Relaxed structures from a DFT study of one Ag atom on free-standing monolayer 1H-MoSe2 with one Mo vacancy

They can include metastable forms and reference structures, such as a clean host or a free molecule. Learned potentials proposed many of the starting structures, and made any amorphous part.

A slab (Mo26Se54), relaxed in r2SCAN+rVV10:
80
Lattice="14.8664 8.5831 0 -14.8664 8.5831 0 0 0 17" pbc="T T F"
Se -13.112 7.57 6.669
Se 13.077 7.569 6.671
Se -3.379 13.31 6.743
Se 3.35 13.311 6.744
Se -0.015 13.366 6.699
Se -3.259 1.9 6.843
Se 3.238 1.903 6.836
Se -8.243 4.758 6.779
Se -4.949 4.754 6.806
Se 4.923 4.757 6.806
Se 8.215 4.759 6.778
Se -9.897 7.629 6.778
Se -6.607 7.617 6.788
Se -3.31 7.623 6.795
Se -0.013 7.621 6.798
Se 3.284 7.625 6.797
Se 6.58 7.619 6.791
Se 9.865 7.628 6.78
Se -8.295 10.493 6.792
Se -4.989 10.478 6.778
Se -1.671 10.484 6.763
Se 1.646 10.485 6.764
Se 4.962 10.479 6.781
Se 8.27 10.493 6.795
Se -1.652 4.748 6.857
Se 1.629 4.755 6.855
Se -0.007 1.755 7.025
Mo -1.707 14.328 8.329
Mo 1.677 14.334 8.325
Mo 9.873 5.71 8.422
Mo 11.537 8.547 8.449
Mo -11.565 8.553 8.449
Mo -8.252 8.583 8.443
Mo -4.966 8.582 8.447
Mo -1.659 8.595 8.445
Mo 1.632 8.596 8.447
Mo 4.939 8.583 8.45
Mo 8.224 8.582 8.446
Mo -6.633 11.441 8.443
Mo -3.328 11.43 8.424
Mo 3.3 11.432 8.427
Mo 6.606 11.443 8.445
Mo -0.013 11.47 8.393
Mo 4.965 14.295 8.422
Mo 1.608 2.867 8.544
Mo 4.926 2.853 8.471
Mo -6.61 5.712 8.453
Mo -3.324 5.736 8.471
Mo -0.013 5.746 8.495
Mo 3.298 5.737 8.474
Mo 6.583 5.713 8.454
Mo 9.917 11.435 8.474
Mo -1.627 2.864 8.556
Se -13.279 7.684 9.961
Se 13.244 7.667 9.969
Se -0.014 13.431 9.994
Se -4.967 4.765 10.127
Se 4.942 4.765 10.127
Se 8.243 4.761 10.103
Se -9.897 7.611 10.09
Se -6.612 7.624 10.107
Se 6.585 7.624 10.111
Se 9.869 7.608 10.092
Se -3.312 7.655 10.114
Se -0.014 7.669 10.124
Se 3.285 7.656 10.117
Se -11.584 10.461 10.144
Se -8.271 10.483 10.111
Se -4.97 10.495 10.098
Se -1.651 10.525 10.08
Se 1.624 10.526 10.081
Se 4.942 10.498 10.1
Se 8.245 10.484 10.114
Se 11.558 10.457 10.147
Se 6.596 13.346 10.103
Se -3.305 13.362 10.051
Se 3.275 13.368 10.05
Se -1.678 4.822 10.156
Se 1.651 4.818 10.155
Se -0.013 2.099 10.331

A slab (Mo26Se54), relaxed in r2SCAN+rVV10:
80
Lattice="14.8664 8.5831 0 -14.8664 8.5831 0 0 0 17" pbc="T T F"
Se 0.011 2.036 6.691
Se 4.93 4.724 6.705
Se -4.955 4.76 6.695
Se -1.655 4.846 6.673
Se 1.659 4.792 6.702
Se -6.62 7.614 6.713
Se 3.299 7.644 6.691
Se 6.581 7.614 6.687
Se 9.841 7.59 6.671
Se -3.306 7.656 6.688
Se 0.009 7.667 6.69
Se -8.286 10.454 6.718
Se -4.973 10.482 6.691
Se -1.629 10.529 6.705
Se 1.668 10.527 6.718
Se 4.96 10.505 6.712
Se 8.264 10.491 6.694
Se 11.622 10.454 6.703
Se -6.638 13.321 6.689
Se -3.324 13.327 6.701
Se -1.76 16.131 6.685
Se -9.963 7.606 6.781
Se -11.633 10.383 6.796
Se 3.295 13.404 6.781
Se 6.58 13.364 6.751
Se 0.056 13.459 6.794
Mo -1.599 2.956 8.325
Mo -3.311 5.749 8.346
Mo 6.585 5.702 8.346
Mo 0 5.765 8.35
Mo 11.505 8.485 8.325
Mo -1.649 8.608 8.348
Mo 8.23 8.571 8.344
Mo 9.937 11.427 8.341
Mo -4.995 14.279 8.348
Se 0.862 16.663 8.259
Mo 1.659 2.935 8.408
Mo -6.592 5.712 8.374
Mo 3.304 5.746 8.356
Mo -8.251 8.562 8.398
Mo -4.96 8.585 8.354
Mo 1.658 8.605 8.358
Mo 4.949 8.582 8.353
Mo -9.926 11.408 8.383
Mo -6.626 11.423 8.358
Mo -3.327 11.428 8.356
Mo 3.323 11.443 8.398
Mo 6.621 11.431 8.373
Mo 0.022 11.471 8.382
Mo -1.714 14.257 8.405
Mo -11.488 8.504 8.536
Mo 1.753 14.274 8.536
Mo 4.941 14.311 8.453
Se -0.006 2.026 10.003
Se -4.927 4.743 10.011
Se -1.657 4.828 10.009
Se 1.655 4.847 10.033
Se 4.944 4.76 10.013
Se 8.228 4.751 10.009
Se -6.571 7.615 10.033
Se -3.298 7.648 10.006
Se 3.304 7.643 10.018
Se 6.592 7.611 10.005
Se 9.854 7.599 10.007
Se 13.109 7.574 9.997
Se -0.002 7.662 10.01
Se 11.633 10.446 9.953
Se -8.259 10.485 10.037
Se -4.97 10.48 10.018
Se -1.652 10.501 10.014
Se 1.654 10.489 10.037
Se 4.983 10.462 10.032
Se 8.292 10.473 10.01
Se -3.372 13.307 10.032
Se 6.646 13.326 10.048
Se 3.285 1.931 10.083
Se -0.033 13.351 10.082
Se -9.814 7.622 10.152
Se 3.356 13.267 10.151
Se 1.834 16.104 10.329

A slab (Mo26Se54), relaxed in r2SCAN+rVV10:
80
Lattice="14.8664 8.5831 0 -14.8664 8.5831 0 0 0 17" pbc="T T F"
Se 3.298 1.935 6.83
Se -4.947 4.74 6.839
Se -1.653 4.809 6.837
Se 1.668 4.832 6.832
Se 4.956 4.772 6.838
Se -9.907 7.612 6.803
Se -6.609 7.605 6.838
Se -3.313 7.624 6.839
Se 0 7.648 6.838
Se 3.308 7.65 6.833
Se 6.598 7.624 6.839
Se 9.866 7.594 6.837
Se -8.267 10.469 6.845
Se -4.98 10.46 6.833
Se -1.664 10.473 6.838
Se 1.657 10.492 6.845
Se 4.966 10.488 6.838
Se 8.279 10.481 6.84
Se -6.633 13.327 6.838
Se -3.36 13.29 6.832
Se -0.035 13.327 6.831
Se 3.311 13.341 6.803
Se 0.035 2.016 6.85
Se 11.627 10.443 6.866
Se 6.599 13.346 6.858
Se -1.738 16.113 6.852
Se 1.355 16.374 7.311
Mo -1.593 2.919 8.498
Mo 4.955 2.866 8.499
Mo 1.682 2.952 8.499
Mo -6.597 5.706 8.499
Mo -3.315 5.725 8.499
Mo 6.598 5.716 8.499
Mo 0.004 5.753 8.499
Mo 3.319 5.758 8.499
Mo -8.265 8.549 8.5
Mo 11.532 8.487 8.498
Mo -11.424 8.629 8.5
Mo -4.97 8.565 8.499
Mo -1.66 8.578 8.499
Mo 1.657 8.59 8.499
Mo 4.955 8.589 8.5
Mo 8.241 8.575 8.5
Mo -6.62 11.42 8.499
Mo -3.336 11.397 8.499
Mo -0.014 11.426 8.499
Mo 6.617 11.428 8.5
Mo 9.938 11.418 8.499
Mo 3.321 11.45 8.5
Mo 1.672 14.147 8.5
Mo -1.725 14.217 8.5
Mo -4.99 14.27 8.499
Mo 4.917 14.317 8.5
Se 1.359 16.372 9.693
Se 0.035 2.014 10.145
Se 11.628 10.442 10.131
Se 6.6 13.346 10.142
Se -1.737 16.113 10.146
Se 3.299 1.935 10.169
Se -4.947 4.74 10.159
Se -1.653 4.808 10.161
Se 1.668 4.832 10.166
Se 4.956 4.772 10.16
Se -9.907 7.612 10.197
Se -6.609 7.605 10.161
Se -3.313 7.624 10.159
Se -0.001 7.648 10.16
Se 3.308 7.65 10.165
Se 6.598 7.624 10.16
Se 9.867 7.595 10.161
Se -8.267 10.469 10.153
Se -4.98 10.46 10.165
Se -1.664 10.472 10.16
Se 1.657 10.492 10.153
Se 4.966 10.488 10.161
Se 8.279 10.482 10.159
Se -6.633 13.327 10.16
Se -3.36 13.289 10.167
Se -0.036 13.326 10.169
Se 3.312 13.341 10.197

A slab (Mo26Se54), relaxed in r2SCAN+rVV10:
80
Lattice="14.8664 8.5831 0 -14.8664 8.5831 0 0 0 17" pbc="T T F"
Se -3.313 1.939 6.83
Se 4.932 4.744 6.84
Se -4.971 4.776 6.839
Se -1.682 4.837 6.832
Se 1.638 4.813 6.838
Se -9.882 7.599 6.838
Se -6.613 7.628 6.84
Se 3.298 7.629 6.84
Se 6.594 7.609 6.838
Se 9.893 7.616 6.803
Se -3.323 7.654 6.834
Se -0.014 7.652 6.839
Se -8.294 10.486 6.84
Se -4.981 10.492 6.838
Se -1.672 10.496 6.846
Se 1.649 10.477 6.839
Se 4.965 10.465 6.834
Se 8.252 10.473 6.846
Se -3.326 13.345 6.803
Se 0.021 13.331 6.832
Se 3.345 13.294 6.833
Se 6.618 13.331 6.839
Se 3.224 1.863 6.868
Se -0.049 2.02 6.853
Se 8.252 4.767 6.858
Se 1.722 16.117 6.854
Se 13.495 7.794 7.309
Mo 4.913 2.839 8.5
Mo -4.97 2.87 8.5
Mo 1.579 2.924 8.5
Mo -1.697 2.956 8.499
Mo -6.613 5.72 8.5
Mo 3.3 5.73 8.5
Mo 6.583 5.71 8.5
Mo 9.935 5.738 8.5
Mo -3.333 5.762 8.5
Mo -0.018 5.758 8.5
Mo -11.547 8.492 8.501
Mo -8.256 8.579 8.5
Mo -4.969 8.593 8.5
Mo -1.672 8.595 8.5
Mo 1.646 8.582 8.5
Mo 4.955 8.569 8.5
Mo 8.25 8.554 8.5
Mo 11.41 8.633 8.5
Mo -6.632 11.432 8.5
Mo -0.001 11.431 8.5
Mo 3.322 11.402 8.5
Mo 6.605 11.424 8.5
Mo -3.335 11.454 8.5
Mo -1.688 14.151 8.5
Mo 1.711 14.222 8.501
Mo 4.975 14.275 8.5
Se 13.496 7.793 9.691
Se 3.224 1.864 10.133
Se -0.05 2.019 10.146
Se 8.252 4.767 10.142
Se 1.724 16.117 10.149
Se -3.313 1.939 10.169
Se 4.932 4.744 10.16
Se -4.97 4.776 10.161
Se -1.683 4.836 10.167
Se 1.638 4.813 10.162
Se -9.881 7.599 10.163
Se -6.613 7.628 10.16
Se 3.298 7.629 10.16
Se 6.594 7.609 10.161
Se 9.893 7.616 10.197
Se -3.323 7.654 10.166
Se -0.014 7.652 10.161
Se -8.294 10.486 10.16
Se -4.981 10.492 10.161
Se -1.672 10.496 10.154
Se 1.649 10.477 10.161
Se 4.965 10.465 10.166
Se 8.252 10.474 10.154
Se -3.326 13.345 10.197
Se 0.021 13.331 10.17
Se 3.346 13.294 10.168
Se 6.618 13.331 10.161

A slab (AgMo26Se54, net moment 1 μB), relaxed in r2SCAN+rVV10:
81
Lattice="14.8664 8.5831 0 -14.8664 8.5831 0 0 0 17" pbc="T T F"
Se 0.029 2.118 6.756
Se -4.946 4.747 6.823
Se -1.653 4.822 6.828
Se 1.671 4.843 6.818
Se 4.951 4.768 6.825
Se -9.888 7.612 6.819
Se -6.608 7.609 6.824
Se -3.31 7.634 6.824
Se 6.589 7.623 6.822
Se 9.846 7.597 6.816
Se 0 7.66 6.821
Se 3.306 7.655 6.822
Se -8.271 10.477 6.827
Se -4.984 10.464 6.818
Se -1.662 10.487 6.821
Se 1.653 10.501 6.824
Se 4.966 10.493 6.824
Se 8.273 10.483 6.821
Se 11.615 10.454 6.85
Se -6.639 13.328 6.821
Se -3.365 13.287 6.81
Se 3.324 13.339 6.821
Se 6.62 13.34 6.826
Se -0.009 13.353 6.835
Se -1.802 16.093 6.776
Se 1.722 16.168 6.806
Se 3.298 1.911 6.851
Ag 0.113 0.209 8.518
Mo -1.607 2.929 8.486
Mo 4.958 2.864 8.49
Mo 1.684 2.973 8.497
Mo -6.597 5.704 8.484
Mo -3.314 5.733 8.484
Mo 6.593 5.716 8.485
Mo 0.008 5.77 8.487
Mo 3.318 5.76 8.487
Mo 11.516 8.486 8.472
Mo -11.501 8.564 8.495
Mo -8.251 8.567 8.487
Mo -4.968 8.569 8.484
Mo -1.657 8.59 8.483
Mo 1.653 8.601 8.485
Mo 4.954 8.592 8.484
Mo 8.23 8.576 8.482
Mo -6.625 11.425 8.484
Mo -3.339 11.402 8.482
Mo -0.008 11.438 8.483
Mo 3.315 11.44 8.485
Mo 6.623 11.436 8.484
Mo 9.931 11.422 8.482
Mo -1.733 14.223 8.476
Mo -4.997 14.272 8.48
Mo 1.682 14.259 8.488
Mo 4.97 14.294 8.488
Se 3.303 1.914 10.138
Se -4.946 4.744 10.143
Se -1.656 4.824 10.144
Se 4.953 4.772 10.149
Se -6.604 7.608 10.146
Se -3.31 7.634 10.143
Se 6.592 7.624 10.145
Se 9.854 7.598 10.142
Se -0.001 7.663 10.149
Se 3.307 7.658 10.149
Se 11.613 10.448 10.11
Se -8.266 10.478 10.148
Se -4.981 10.466 10.148
Se -1.663 10.488 10.144
Se 1.651 10.501 10.144
Se 4.968 10.493 10.144
Se 8.275 10.482 10.144
Se -6.635 13.331 10.145
Se -3.362 13.291 10.149
Se 6.622 13.337 10.144
Se -0.016 13.352 10.13
Se 0.028 2.14 10.244
Se 1.672 4.853 10.162
Se -9.879 7.609 10.161
Se 3.325 13.335 10.153
Se -1.783 16.103 10.158
Se 1.74 16.158 10.192

A slab (AgMo26Se54, net moment 3 μB), relaxed in r2SCAN+rVV10:
81
Lattice="14.8664 8.5831 0 -14.8664 8.5831 0 0 0 17" pbc="T T F"
Se -0.001 2.042 6.815
Se -8.238 4.755 6.841
Se -4.949 4.768 6.84
Se -1.657 4.822 6.826
Se 1.654 4.822 6.826
Se 4.947 4.768 6.841
Se 8.236 4.755 6.841
Se -9.864 7.606 6.826
Se -6.596 7.623 6.839
Se -3.305 7.643 6.839
Se 3.303 7.643 6.839
Se 6.594 7.623 6.839
Se 9.862 7.606 6.826
Se 13.098 7.562 6.816
Se -0.001 7.655 6.841
Se -8.265 10.484 6.84
Se -4.968 10.483 6.839
Se -1.656 10.497 6.84
Se 1.654 10.497 6.84
Se 4.966 10.483 6.839
Se 8.262 10.484 6.84
Se -3.349 13.321 6.826
Se 3.348 13.321 6.825
Se 1.767 16.144 6.815
Se -3.297 1.903 6.858
Se 3.295 1.903 6.858
Se -0.001 13.36 6.858
Ag 0.001 -0.001 8.499
Mo -4.958 2.862 8.5
Mo 4.956 2.862 8.5
Mo -1.674 2.953 8.5
Mo 1.671 2.952 8.5
Mo -9.885 5.706 8.5
Mo -6.595 5.718 8.5
Mo -3.306 5.743 8.5
Mo 3.304 5.743 8.5
Mo 6.593 5.718 8.5
Mo 9.883 5.706 8.5
Mo -0.001 5.754 8.5
Mo -11.475 8.555 8.5
Mo -8.242 8.574 8.5
Mo -4.957 8.583 8.5
Mo -1.657 8.597 8.5
Mo 1.654 8.597 8.5
Mo 4.954 8.583 8.5
Mo 8.239 8.574 8.5
Mo 11.473 8.555 8.5
Mo -6.619 11.434 8.5
Mo -3.322 11.432 8.5
Mo -0.001 11.442 8.5
Mo 3.32 11.432 8.5
Mo 6.617 11.434 8.5
Mo -1.722 14.241 8.5
Mo 1.721 14.241 8.5
Se -3.297 1.903 10.142
Se 3.295 1.903 10.143
Se -0.001 13.36 10.142
Se -0.001 2.042 10.185
Se -8.238 4.755 10.159
Se -4.949 4.768 10.16
Se -1.657 4.822 10.175
Se 1.654 4.822 10.175
Se 4.947 4.768 10.16
Se 8.236 4.756 10.16
Se -9.865 7.606 10.174
Se -6.596 7.623 10.162
Se -3.305 7.643 10.161
Se 3.303 7.643 10.162
Se 6.594 7.623 10.162
Se 9.862 7.606 10.175
Se 13.099 7.562 10.184
Se -0.001 7.655 10.159
Se -8.265 10.484 10.16
Se -4.968 10.483 10.162
Se -1.656 10.497 10.16
Se 1.654 10.497 10.16
Se 4.966 10.483 10.161
Se 8.262 10.484 10.16
Se -3.349 13.322 10.175
Se 3.347 13.321 10.175
Se 1.766 16.144 10.185

A slab (AgMo26Se54, net moment 1 μB), relaxed in r2SCAN+rVV10:
81
Lattice="14.8664 8.5831 0 -14.8664 8.5831 0 0 0 17" pbc="T T F"
Se 3.272 1.889 6.848
Se -0.042 2.126 6.759
Se -4.952 4.769 6.848
Se 1.656 4.84 6.825
Se 4.951 4.762 6.837
Se 8.25 4.764 6.85
Se -1.677 4.853 6.824
Se -9.846 7.598 6.826
Se -6.594 7.627 6.844
Se 3.307 7.643 6.842
Se 6.606 7.615 6.845
Se -3.312 7.66 6.844
Se -0.004 7.666 6.843
Se -8.267 10.49 6.838
Se -4.969 10.497 6.845
Se -1.659 10.504 6.85
Se 1.653 10.494 6.848
Se 4.978 10.469 6.844
Se 8.267 10.479 6.849
Se 3.363 13.29 6.825
Se 6.636 13.331 6.843
Se 1.818 16.071 6.764
Se 9.894 7.62 6.859
Se 13.169 7.603 6.862
Se 11.56 10.477 6.869
Se -3.321 13.342 6.859
Se -0.013 13.357 6.87
Ag -14.546 8.766 8.418
Mo -4.96 2.864 8.512
Mo 1.612 2.948 8.478
Mo 4.941 2.853 8.491
Mo -1.702 2.978 8.496
Mo -6.597 5.72 8.506
Mo 3.31 5.738 8.498
Mo 6.595 5.71 8.505
Mo 9.893 5.712 8.518
Mo -3.318 5.762 8.506
Mo -0.006 5.765 8.498
Mo -11.507 8.506 8.478
Mo -8.243 8.581 8.499
Mo -4.962 8.596 8.507
Mo -1.658 8.602 8.508
Mo 1.654 8.594 8.505
Mo 4.963 8.572 8.506
Mo 8.241 8.572 8.511
Mo 11.519 8.564 8.537
Mo -6.624 11.441 8.505
Mo -3.323 11.435 8.512
Mo -0.001 11.44 8.512
Mo 3.331 11.413 8.506
Mo 6.62 11.43 8.508
Mo 1.728 14.205 8.499
Mo -1.691 14.277 8.537
Mo 4.989 14.279 8.5
Se 3.26 1.882 10.113
Se -3.299 1.913 10.162
Se -0.035 2.064 10.173
Se -8.236 4.754 10.165
Se -4.953 4.775 10.168
Se -1.667 4.844 10.176
Se 1.652 4.817 10.158
Se 4.943 4.752 10.159
Se 8.239 4.757 10.169
Se -9.869 7.606 10.159
Se -6.602 7.629 10.165
Se 3.305 7.635 10.163
Se 6.599 7.611 10.17
Se 9.873 7.616 10.183
Se 13.109 7.57 10.241
Se -3.312 7.658 10.17
Se -0.001 7.657 10.165
Se -8.28 10.489 10.159
Se -4.976 10.493 10.171
Se -1.658 10.499 10.172
Se 1.659 10.49 10.168
Se 4.975 10.469 10.169
Se 8.263 10.482 10.172
Se -3.334 13.327 10.183
Se 3.362 13.3 10.177
Se 0.006 13.354 10.163
Se 1.774 16.1 10.181

A slab (Mo26Se54, net moment 2 μB), relaxed in r2SCAN+rVV10:
80
Lattice="14.8664 8.5831 0 -14.8664 8.5831 0 0 0 17" pbc="T T F"
Se 3.303 1.911 6.839
Se -8.258 4.767 6.845
Se -4.947 4.755 6.841
Se -1.642 4.8 6.83
Se 1.658 4.806 6.829
Se 4.954 4.773 6.842
Se -9.922 7.625 6.836
Se -6.613 7.619 6.841
Se -3.308 7.629 6.843
Se 0.002 7.646 6.841
Se 3.309 7.645 6.838
Se 6.605 7.632 6.842
Se 9.889 7.604 6.83
Se -8.264 10.482 6.842
Se -4.967 10.477 6.839
Se -1.657 10.488 6.842
Se 1.656 10.497 6.842
Se 4.961 10.499 6.841
Se 8.275 10.489 6.841
Se -6.621 13.34 6.841
Se -3.334 13.326 6.828
Se -0.004 13.349 6.84
Se 3.302 13.362 6.835
Se -3.253 1.877 6.861
Se 0.025 1.91 6.909
Se -1.64 16.189 6.91
Se 1.572 16.256 6.907
Mo -4.935 2.848 8.5
Mo -1.607 2.919 8.5
Mo 1.691 2.922 8.5
Mo 4.956 2.862 8.5
Mo -9.917 5.725 8.5
Mo -6.601 5.714 8.5
Mo -3.303 5.722 8.5
Mo 0.004 5.742 8.5
Mo 3.309 5.744 8.5
Mo 6.603 5.722 8.5
Mo 11.535 8.515 8.5
Mo -11.553 8.595 8.5
Mo -8.264 8.574 8.5
Mo -4.965 8.575 8.5
Mo -1.655 8.586 8.5
Mo 1.657 8.593 8.5
Mo 4.957 8.593 8.5
Mo 8.259 8.582 8.5
Mo -6.614 11.434 8.5
Mo -3.32 11.427 8.5
Mo -0.001 11.441 8.5
Mo 6.618 11.441 8.5
Mo 3.309 11.452 8.5
Mo -1.686 14.24 8.5
Mo -4.971 14.29 8.5
Mo 1.647 14.289 8.5
Se -3.253 1.878 10.138
Se 0.025 1.909 10.09
Se -1.64 16.189 10.09
Se 1.572 16.257 10.092
Se 3.303 1.91 10.161
Se -8.258 4.767 10.155
Se -4.947 4.755 10.158
Se -1.642 4.8 10.17
Se 1.658 4.806 10.171
Se 4.954 4.773 10.158
Se -9.923 7.625 10.164
Se -6.613 7.619 10.159
Se -3.308 7.629 10.157
Se 0.002 7.646 10.159
Se 3.309 7.645 10.162
Se 6.605 7.632 10.157
Se 9.889 7.604 10.17
Se -8.264 10.482 10.158
Se -4.967 10.477 10.162
Se -1.657 10.488 10.158
Se 1.656 10.497 10.158
Se 4.961 10.499 10.159
Se 8.275 10.489 10.159
Se -6.621 13.34 10.159
Se -3.334 13.326 10.172
Se -0.003 13.349 10.16
Se 3.302 13.362 10.164
